Relaxed structures from a DFT study of H on N's site at the threading mixed (a+c) dislocation in GaN (P63mc)

They can include metastable forms and reference structures, such as a clean host or a free molecule. Learned potentials proposed many of the starting structures, and made any amorphous part.

The defect in the dipole's cell (Ga336HN335, charge -1, net moment 1 μB), relaxed in r2SCAN:
672
Lattice="19.2073 -19.3712 2.4399 18.9034 19.3712 -3.2153 0 0 10.3674" pbc="T T T"
N 21.725 9.213 -1.761
N 16.998 11.983 -1.801
N 23.357 11.992 -1.772
N 20.2 11.978 -1.719
N 15.627 14.84 -1.679
N 18.801 14.761 -1.593
N 21.96 14.759 -1.6
Ga 28.048 7.447 -1.512
Ga 13.707 10.134 -1.514
Ga 15.31 7.278 -1.361
Ga 26.461 10.161 -1.366
N 20.659 17.536 -1.384
N 17.495 17.574 -1.36
Ga 24.92 7.422 -1.204
Ga 16.915 10.108 -1.235
Ga 23.313 10.155 -1.166
Ga 15.394 12.948 -1.227
Ga 24.955 12.914 -1.168
Ga 26.622 4.715 -1.146
Ga 18.558 7.344 -1.127
Ga 21.765 7.385 -1.081
Ga 20.133 10.127 -1.121
Ga 18.611 12.893 -1.071
Ga 21.799 12.904 -1.057
Ga 23.508 4.649 -0.956
Ga 20.335 4.61 -0.921
Ga 17.248 15.693 -0.908
Ga 20.409 15.671 -0.887
Ga 28.586 2.081 -0.837
Ga 22.288 1.866 -0.665
Ga 25.438 1.924 -0.74
Ga 19.115 18.454 -0.657
Ga 35.335 0.962 -0.586
Ga 32.194 1.243 -0.608
Ga 19.132 1.823 -0.641
Ga 27.293 -0.777 -0.433
N 32.573 4.779 -0.367
N 7.087 4.643 -0.271
Ga 12.85 0.54 -0.126
Ga 34.169 3.773 -0.102
N 10.361 4.577 -0.103
N 8.869 7.4 -0.062
Ga 9.887 0.843 0.041
Ga 3.577 0.921 0.079
Ga 6.74 0.914 0.057
N 10.541 10.216 0.101
N 12.128 7.321 0.234
Ga 16.783 -3.799 0.305
Ga 5.451 3.699 0.277
Ga 8.661 3.668 0.342
N 29.561 4.797 0.259
N 13.732 4.402 0.42
N 27.987 7.471 0.428
Ga 7.216 6.476 0.456
N 13.749 10.155 0.461
Ga 11.933 3.578 0.568
Ga 10.433 6.419 0.648
N 15.341 7.272 0.612
N 26.415 10.184 0.578
Ga 31.338 -6.342 0.725
N 12.205 -4.773 0.727
Ga 31.192 4.067 0.719
N 24.897 7.419 0.741
N 16.936 10.113 0.732
N 15.418 12.967 0.747
Ga 15.399 -6.589 0.828
N 26.595 4.693 0.796
N 18.574 7.326 0.836
N 20.13 10.131 0.836
N 23.29 10.166 0.784
N 24.909 12.947 0.781
N 10.649 -7.438 0.887
N 17.127 4.501 0.927
Ga 29.613 6.6 0.88
N 21.765 7.375 0.873
Ga 12.088 9.207 0.885
N 18.604 12.914 0.889
N 21.772 12.928 0.897
H 32.002 -4.064 1.041
N 20.359 4.581 1.038
N 23.518 4.627 0.995
Ga 13.68 6.289 1.035
Ga 13.849 -9.272 1.072
N 33.566 -1.604 1.094
N 28.64 2.01 1.115
Ga 28.027 9.271 1.062
Ga 13.748 12.011 1.139
N 17.224 15.728 1.058
N 20.372 15.707 1.07
N 7.562 -7.388 1.245
Ga 13.846 -4.061 1.184
N 25.473 1.888 1.218
Ga 15.297 9.158 1.226
Ga 12.282 -6.585 1.336
N 9.235 -4.667 1.275
N 32.238 1.341 1.331
N 16.002 1.641 1.344
N 19.156 1.781 1.317
N 22.316 1.837 1.291
Ga 26.509 6.531 1.305
Ga 24.89 9.247 1.346
N 19.074 18.496 1.298
N 30.311 -0.53 1.381
N 35.379 1.048 1.374
Ga 28.198 3.834 1.384
Ga 16.961 6.393 1.416
Ga 18.527 9.191 1.432
Ga 16.969 11.968 1.414
Ga 10.7 -9.242 1.501
N 6.18 -4.609 1.514
Ga 33.378 -3.465 1.506
N 27.327 -0.82 1.512
Ga 23.377 6.479 1.514
Ga 21.73 9.221 1.47
Ga 20.183 11.97 1.508
Ga 23.358 11.988 1.462
N 11.204 -1.986 1.567
N 21.058 -0.963 1.624
N 24.208 -0.918 1.561
Ga 15.591 3.515 1.578
Ga 20.197 6.446 1.552
Ga 18.771 14.739 1.639
Ga 21.939 14.744 1.633
Ga 15.596 14.786 1.579
N 8.069 -1.849 1.697
N 14.757 -1.366 1.697
N 17.888 -1.055 1.704
Ga 18.806 3.65 1.734
Ga 21.995 3.697 1.749
Ga 25.134 3.737 1.654
Ga 9.174 -6.506 1.787
N 29.333 -3.51 1.767
N 4.915 -1.831 1.787
Ga 35.191 -0.823 1.827
N 12.83 0.57 1.804
N 34.147 3.867 1.833
Ga 20.63 17.514 1.846
Ga 10.838 -3.823 1.854
N 22.99 -3.712 1.886
N 26.163 -3.669 1.868
Ga 32.122 -0.598 1.904
Ga 27.135 1.042 1.927
Ga 17.467 17.54 1.865
N 19.851 -3.75 1.99
N 3.607 0.944 2.034
N 6.766 0.941 2.011
N 9.901 0.884 1.992
Ga 20.795 0.91 2.048
Ga 23.956 0.95 1.994
Ga 30.34 1.425 1.984
N 23.075 -14.726 2.136
N 24.807 -6.467 2.112
Ga 7.782 -3.708 2.148
Ga 17.661 0.831 2.089
N 19.904 -14.725 2.209
N 24.832 -11.97 2.248
N 23.268 -9.231 2.24
N 21.614 -6.492 2.157
N 28.065 -6.411 2.238
N 16.76 -3.882 2.241
Ga 29.015 -1.694 2.177
Ga 14.652 0.579 2.244
Ga 33.846 2.013 2.151
N 5.477 3.721 2.235
N 21.633 -11.984 2.27
N 20.092 -9.252 2.349
N 26.491 -9.199 2.294
Ga 4.657 -3.691 2.282
Ga 22.697 -1.841 2.328
Ga 25.857 -1.791 2.275
N 8.692 3.701 2.304
N 16.786 -14.663 2.401
N 18.477 -11.973 2.437
N 18.469 -6.541 2.357
Ga 19.541 -1.884 2.411
Ga 12.879 -1.398 2.405
Ga 9.713 -1.001 2.394
N 7.238 6.49 2.415
Ga 16.385 -2.036 2.521
Ga 3.369 -0.921 2.523
Ga 6.534 -0.928 2.471
N 11.964 3.599 2.525
N 31.076 3.782 2.536
Ga 19.615 -18.453 2.566
N 16.939 -9.259 2.616
Ga 21.47 -4.625 2.65
Ga 24.633 -4.585 2.587
Ga 27.912 -4.474 2.587
N 10.469 6.433 2.615
Ga 21.482 -15.684 2.744
N 31.416 -6.304 2.736
Ga 11.566 1.703 2.72
Ga 8.392 1.822 2.738
Ga 5.222 1.854 2.731
N 15.34 -11.939 2.758
Ga 23.237 -7.371 2.806
Ga 26.451 -7.313 2.843
N 15.34 -6.561 2.767
Ga 18.378 -4.686 2.839
Ga 2.057 1.849 2.763
N 29.549 6.546 2.818
Ga 18.34 -15.682 2.86
Ga 20.066 -12.922 2.949
Ga 23.228 -12.905 2.855
Ga 21.699 -10.154 2.927
Ga 24.88 -10.119 2.894
Ga 20.087 -7.413 2.931
Ga 32.679 4.692 2.88
N 12.127 9.198 2.857
Ga 28.092 -10.098 3.026
N 13.791 -9.241 3.012
N 13.726 -3.778 3.002
Ga 7.106 4.619 2.95
N 13.74 6.297 3.013
N 27.976 9.245 3.002
Ga 18.554 -10.167 3.115
Ga 29.697 -7.242 3.119
Ga 10.364 4.537 3.11
N 13.741 12.056 3.11
Ga 16.941 -12.892 3.187
N 12.21 -11.896 3.202
Ga 16.969 -7.443 3.227
N 26.453 6.49 3.248
Ga 8.855 7.389 3.153
N 15.324 9.165 3.196
N 12.219 -6.527 3.275
Ga 15.316 -4.723 3.323
N 28.102 3.746 3.323
N 24.861 9.233 3.293
Ga 10.494 10.21 3.305
Ga 15.417 -10.147 3.449
N 10.643 -9.207 3.442
N 33.333 -3.498 3.437
N 16.986 6.376 3.381
Ga 12.084 7.304 3.444
N 18.54 9.19 3.393
N 21.723 9.214 3.423
N 16.981 11.987 3.38
N 23.353 11.994 3.412
N 15.539 3.521 3.52
Ga 29.702 4.747 3.503
N 20.186 6.425 3.508
N 23.343 6.45 3.464
N 20.191 11.981 3.466
N 15.506 14.832 3.538
Ga 13.835 -12.808 3.601
Ga 31.733 -4.569 3.568
N 25.068 3.687 3.6
N 18.758 14.764 3.599
N 21.945 14.761 3.587
Ga 13.843 -7.448 3.67
N 9.114 -6.463 3.73
N 18.766 3.62 3.693
N 21.944 3.657 3.702
Ga 13.766 4.421 3.654
Ga 28.047 7.448 3.672
Ga 13.69 10.158 3.672
N 10.741 -3.739 3.789
N 35.146 -0.807 3.783
N 32.116 -0.598 3.843
Ga 15.305 7.287 3.823
Ga 26.46 10.161 3.817
N 20.646 17.534 3.802
N 17.467 17.563 3.822
Ga 12.271 -10.111 3.871
N 23.892 0.9 3.949
N 27.076 0.987 3.884
N 30.291 1.333 3.924
Ga 12.355 -4.729 3.973
N 17.612 0.79 4.038
N 20.74 0.861 4.001
Ga 26.623 4.713 4.037
Ga 24.92 7.422 3.979
Ga 16.91 10.111 3.951
Ga 23.312 10.156 4.018
Ga 15.364 12.932 3.964
Ga 24.952 12.914 4.016
Ga 10.716 -7.419 4.132
N 7.715 -3.658 4.094
N 33.847 2.083 4.101
Ga 17.086 4.553 4.14
Ga 18.557 7.346 4.058
Ga 21.765 7.385 4.103
Ga 20.13 10.129 4.063
Ga 18.597 12.893 4.116
Ga 21.794 12.904 4.128
N 4.605 -3.65 4.233
N 25.803 -1.847 4.23
N 28.963 -1.762 4.153
N 14.614 0.55 4.177
Ga 23.511 4.646 4.227
N 22.64 -1.892 4.281
N 12.824 -1.325 4.34
Ga 28.593 2.077 4.35
Ga 20.336 4.61 4.263
Ga 17.178 15.691 4.284
Ga 20.385 15.67 4.299
N 19.486 -1.94 4.365
Ga 33.51 -1.726 4.352
N 6.477 -0.882 4.426
N 9.653 -0.949 4.354
Ga 25.449 1.913 4.442
N 19.646 -18.419 4.522
Ga 7.588 -7.389 4.486
Ga 9.266 -4.693 4.52
N 24.596 -4.63 4.543
N 16.38 -2.116 4.471
N 3.319 -0.88 4.477
Ga 19.134 1.823 4.542
Ga 22.293 1.864 4.518
Ga 19.094 18.447 4.528
N 21.414 -4.67 4.6
N 27.868 -4.567 4.566
Ga 30.309 -0.545 4.628
Ga 35.349 0.977 4.604
Ga 32.199 1.243 4.575
Ga 15.983 1.716 4.567
N 21.503 -15.661 4.697
Ga 27.339 -0.812 4.734
N 11.503 1.786 4.678
N 2.01 1.888 4.717
N 5.179 1.892 4.686
N 8.352 1.868 4.694
N 18.353 -15.639 4.81
N 23.237 -12.892 4.81
N 23.207 -7.393 4.761
N 26.441 -7.346 4.808
N 18.297 -4.745 4.783
Ga 6.173 -4.625 4.752
Ga 11.153 -2.073 4.801
Ga 24.202 -0.892 4.793
N 32.577 4.786 4.818
N 20.06 -12.903 4.898
N 21.681 -10.155 4.878
N 24.881 -10.123 4.852
N 20.036 -7.435 4.878
Ga 8.038 -1.883 4.925
Ga 14.731 -1.283 4.935
Ga 17.874 -0.995 4.927
Ga 21.044 -0.927 4.851
N 7.086 4.641 4.912
N 28.116 -10.109 4.991
Ga 4.886 -1.853 5.016
N 16.915 -12.864 5.129
N 18.517 -10.166 5.06
N 29.737 -7.279 5.096
Ga 22.986 -3.68 5.113
Ga 26.181 -3.641 5.081
Ga 12.851 0.539 5.058
Ga 34.169 3.777 5.082
N 10.361 4.576 5.081
N 8.866 7.394 5.12
N 16.897 -7.474 5.17
Ga 19.846 -3.711 5.223
Ga 29.375 -3.507 5.242
Ga 9.888 0.843 5.224
Ga 6.742 0.914 5.241
Ga 18.108 -17.498 5.281
Ga 24.795 -6.43 5.34
N 15.195 -4.815 5.259
Ga 3.581 0.921 5.264
N 10.529 10.199 5.276
Ga 19.96 -14.755 5.443
Ga 23.113 -14.749 5.365
N 15.362 -10.16 5.39
Ga 21.618 -6.463 5.388
N 31.358 -4.405 5.416
N 29.557 4.805 5.44
N 12.127 7.319 5.418
N 13.772 -12.836 5.54
Ga 21.665 -11.99 5.503
Ga 24.843 -11.973 5.474
Ga 23.276 -9.214 5.469
Ga 26.476 -9.183 5.515
Ga 28.025 -6.365 5.456
Ga 16.785 -3.799 5.488
Ga 5.451 3.698 5.46
Ga 8.661 3.667 5.525
Ga 16.862 -14.71 5.642
Ga 20.121 -9.24 5.585
N 13.767 -7.481 5.61
Ga 18.493 -6.511 5.597
N 13.732 4.402 5.604
Ga 7.215 6.473 5.639
N 27.986 7.474 5.612
N 13.742 10.159 5.642
Ga 18.53 -11.989 5.676
N 12.208 -10.136 5.81
Ga 11.933 3.577 5.751
Ga 10.432 6.417 5.831
N 15.339 7.274 5.795
N 26.414 10.185 5.762
Ga 16.988 -9.268 5.858
N 12.205 -4.773 5.911
Ga 31.191 4.082 5.898
N 24.895 7.422 5.925
N 16.933 10.115 5.916
N 15.404 12.954 5.928
Ga 15.408 -11.972 5.999
Ga 15.399 -6.588 6.012
Ga 31.283 -6.288 6.004
N 26.593 4.698 5.978
N 18.572 7.328 6.02
N 20.128 10.133 6.019
N 23.288 10.168 5.968
N 24.907 12.947 5.965
N 10.649 -7.437 6.071
N 17.126 4.502 6.11
Ga 29.611 6.606 6.065
N 21.763 7.377 6.056
Ga 12.086 9.207 6.066
N 18.595 12.913 6.074
N 21.767 12.928 6.081
N 20.357 4.582 6.222
N 23.514 4.631 6.177
Ga 13.679 6.289 6.218
Ga 28.026 9.273 6.246
N 17.167 15.723 6.236
Ga 13.849 -9.271 6.256
N 33.477 -1.712 6.308
N 28.636 2.02 6.299
Ga 13.713 12.038 6.314
N 20.352 15.705 6.253
Ga 12.278 -11.934 6.445
N 7.56 -7.388 6.429
Ga 13.847 -4.06 6.367
N 25.463 1.898 6.396
Ga 15.29 9.164 6.405
Ga 12.281 -6.585 6.519
N 9.233 -4.667 6.459
N 32.237 1.325 6.515
N 16.001 1.641 6.528
N 19.155 1.782 6.5
N 22.312 1.839 6.474
Ga 26.507 6.534 6.489
Ga 24.888 9.249 6.53
N 19.057 18.49 6.481
Ga 33.069 -3.596 6.618
N 30.28 -0.52 6.556
N 35.359 1.012 6.562
Ga 28.196 3.843 6.567
Ga 16.959 6.394 6.598
Ga 18.524 9.193 6.615
Ga 16.956 11.971 6.6
Ga 23.356 11.99 6.645
Ga 10.699 -9.241 6.685
N 6.174 -4.608 6.699
N 24.198 -0.914 6.744
N 27.294 -0.792 6.673
Ga 20.196 6.448 6.735
Ga 23.375 6.482 6.697
Ga 21.728 9.223 6.653
Ga 20.178 11.973 6.692
Ga 15.49 14.788 6.716
N 11.203 -1.986 6.751
N 21.053 -0.962 6.806
Ga 15.59 3.515 6.761
Ga 25.129 3.745 6.836
Ga 18.736 14.742 6.814
Ga 21.927 14.745 6.814
N 8.066 -1.85 6.881
N 14.756 -1.365 6.88
N 17.887 -1.055 6.888
Ga 18.805 3.651 6.917
Ga 21.993 3.699 6.932
Ga 9.173 -6.506 6.971
Ga 10.837 -3.824 7.038
N 26.124 -3.67 7.033
N 4.909 -1.832 6.971
Ga 35.14 -0.872 7.009
N 12.829 0.57 6.987
N 34.147 3.857 7.017
Ga 17.443 17.532 7.045
Ga 20.619 17.513 7.027
N 22.977 -3.71 7.066
N 29.192 -3.436 7.083
Ga 32.083 -0.606 7.093
Ga 27.118 1.06 7.103
N 18.061 -17.455 7.236
N 19.846 -3.749 7.173
N 3.603 0.942 7.219
N 6.764 0.94 7.195
N 9.9 0.883 7.176
Ga 20.793 0.911 7.231
Ga 23.951 0.954 7.177
Ga 30.337 1.44 7.168
N 23.076 -14.726 7.319
N 21.611 -6.492 7.34
N 24.801 -6.468 7.298
Ga 7.779 -3.708 7.332
Ga 17.66 0.832 7.272
Ga 33.841 2.003 7.333
N 19.907 -14.722 7.393
N 24.831 -11.971 7.432
N 23.266 -9.232 7.423
N 28.052 -6.414 7.421
N 16.759 -3.882 7.424
Ga 28.948 -1.617 7.397
Ga 14.651 0.579 7.428
N 5.475 3.718 7.418
N 21.633 -11.984 7.454
N 20.091 -9.252 7.532
N 26.486 -9.205 7.477
N 18.468 -6.541 7.54
Ga 4.649 -3.691 7.467
Ga 22.689 -1.84 7.51
Ga 25.843 -1.789 7.452
N 8.69 3.699 7.488
N 16.788 -14.661 7.586
N 18.478 -11.972 7.621
Ga 19.538 -1.884 7.594
Ga 12.878 -1.399 7.589
Ga 9.711 -1.002 7.578
N 7.235 6.485 7.599
Ga 16.384 -2.036 7.705
Ga 3.36 -0.923 7.707
Ga 6.531 -0.929 7.655
N 11.964 3.597 7.708
N 31.074 3.778 7.71
Ga 19.621 -18.45 7.751
N 16.939 -9.258 7.8
Ga 21.462 -4.626 7.833
Ga 24.609 -4.585 7.771
Ga 27.818 -4.486 7.802
N 10.468 6.429 7.798
Ga 21.483 -15.683 7.928
N 15.341 -11.936 7.942
Ga 11.565 1.702 7.904
Ga 2.051 1.845 7.947
Ga 8.39 1.82 7.921
Ga 5.219 1.852 7.915
Ga 18.344 -15.677 8.046
Ga 23.228 -12.906 8.039
Ga 23.232 -7.374 7.991
Ga 26.443 -7.32 8.029
N 15.339 -6.56 7.951
N 31.372 -6.323 7.962
Ga 18.375 -4.686 8.023
N 29.55 6.544 8.002
N 12.127 9.191 8.042
Ga 20.067 -12.92 8.133
Ga 21.698 -10.155 8.111
Ga 24.877 -10.122 8.078
Ga 20.085 -7.413 8.115
Ga 7.104 4.616 8.134
Ga 32.679 4.685 8.063
Ga 28.087 -10.108 8.208
N 13.791 -9.24 8.196
N 13.725 -3.777 8.185
N 13.741 6.293 8.197
N 27.977 9.245 8.186
Ga 18.554 -10.166 8.299
Ga 29.685 -7.27 8.313
Ga 10.364 4.535 8.293
Ga 8.851 7.381 8.338
N 13.798 12.011 8.294
Ga 16.942 -12.89 8.371
N 12.21 -11.893 8.385
Ga 16.968 -7.442 8.411
N 26.453 6.492 8.432
N 15.336 9.148 8.377
N 12.218 -6.526 8.459
Ga 15.314 -4.722 8.506
N 28.101 3.752 8.505
N 24.862 9.233 8.476
Ga 10.483 10.189 8.494
Ga 15.418 -10.145 8.633
N 10.643 -9.206 8.626
N 33.083 -3.614 8.621
N 16.99 6.371 8.564
N 23.342 6.452 8.647
Ga 12.084 7.299 8.626
N 18.544 9.188 8.576
N 15.539 3.519 8.704
Ga 29.704 4.744 8.688
N 20.187 6.425 8.692
Ga 13.837 -12.803 8.786
N 25.064 3.694 8.783
Ga 13.765 4.418 8.838
Ga 13.843 -7.447 8.854
N 9.113 -6.462 8.914
N 18.766 3.619 8.876
N 21.943 3.658 8.886
N 10.74 -3.738 8.973
N 35.11 -0.836 8.955
N 32.088 -0.595 9.026
Ga 12.271 -10.109 9.055
Ga 31.324 -4.548 9.053
N 23.885 0.905 9.133
N 27.056 1.009 9.064
N 30.289 1.348 9.11
Ga 12.354 -4.728 9.157
N 17.61 0.79 9.222
N 20.736 0.862 9.184
Ga 10.716 -7.418 9.316
N 7.712 -3.658 9.278
N 28.889 -1.662 9.342
N 33.843 2.078 9.282
Ga 17.087 4.55 9.324
N 4.598 -3.651 9.417
N 25.78 -1.838 9.411
N 14.612 0.55 9.361
N 19.481 -1.94 9.548
N 22.627 -1.891 9.464
Ga 33.453 -1.765 9.501
N 12.822 -1.325 9.524
N 9.652 -0.949 9.537
N 6.474 -0.882 9.61
N 19.639 -18.426 9.707
Ga 7.587 -7.388 9.67
Ga 9.264 -4.692 9.703
N 24.566 -4.629 9.728
N 16.377 -2.116 9.655
N 3.312 -0.881 9.661
N 21.402 -4.671 9.784
N 27.756 -4.572 9.757
Ga 30.293 -0.532 9.824
Ga 15.981 1.716 9.75
N 21.5 -15.664 9.881
N 23.201 -7.396 9.945
Ga 6.169 -4.623 9.935
N 11.502 1.786 9.861
N 2.005 1.886 9.9
N 5.177 1.892 9.87
N 8.351 1.869 9.878
N 18.347 -15.651 9.995
N 23.235 -12.895 9.994
N 24.878 -10.127 10.036
N 26.43 -7.353 9.993
N 18.292 -4.746 9.966
Ga 11.152 -2.072 9.985
Ga 21.037 -0.925 10.035
Ga 24.186 -0.887 9.974
N 20.058 -12.908 10.082
N 21.679 -10.157 10.062
N 20.033 -7.437 10.062
Ga 8.036 -1.882 10.108
Ga 14.73 -1.283 10.119
Ga 17.87 -0.995 10.111
N 18.516 -10.168 10.244
N 28.107 -10.124 10.175
Ga 29.334 -3.487 10.196
Ga 4.881 -1.853 10.199
N 16.913 -12.868 10.312
N 29.698 -7.326 10.284
Ga 22.969 -3.678 10.299
Ga 26.138 -3.632 10.279
N 16.896 -7.475 10.354
N 15.193 -4.816 10.443
Ga 19.839 -3.711 10.408
Ga 18.095 -17.514 10.464
Ga 23.11 -14.752 10.549
Ga 24.789 -6.43 10.52
Ga 19.956 -14.76 10.627
N 15.361 -10.162 10.574
Ga 21.614 -6.464 10.572
Ga 28.011 -6.36 10.638
N 13.772 -12.841 10.725
Ga 21.663 -11.993 10.687
Ga 24.841 -11.975 10.658
Ga 23.274 -9.216 10.653
Ga 26.474 -9.186 10.698
Ga 16.859 -14.715 10.826
Ga 20.119 -9.242 10.769
N 13.767 -7.482 10.794
Ga 18.491 -6.512 10.781
Ga 18.529 -11.992 10.86
N 12.209 -10.137 10.994
Ga 16.987 -9.269 11.042
Ga 15.407 -11.974 11.184
Ga 12.279 -11.935 11.629
N 18.05 -17.465 12.417
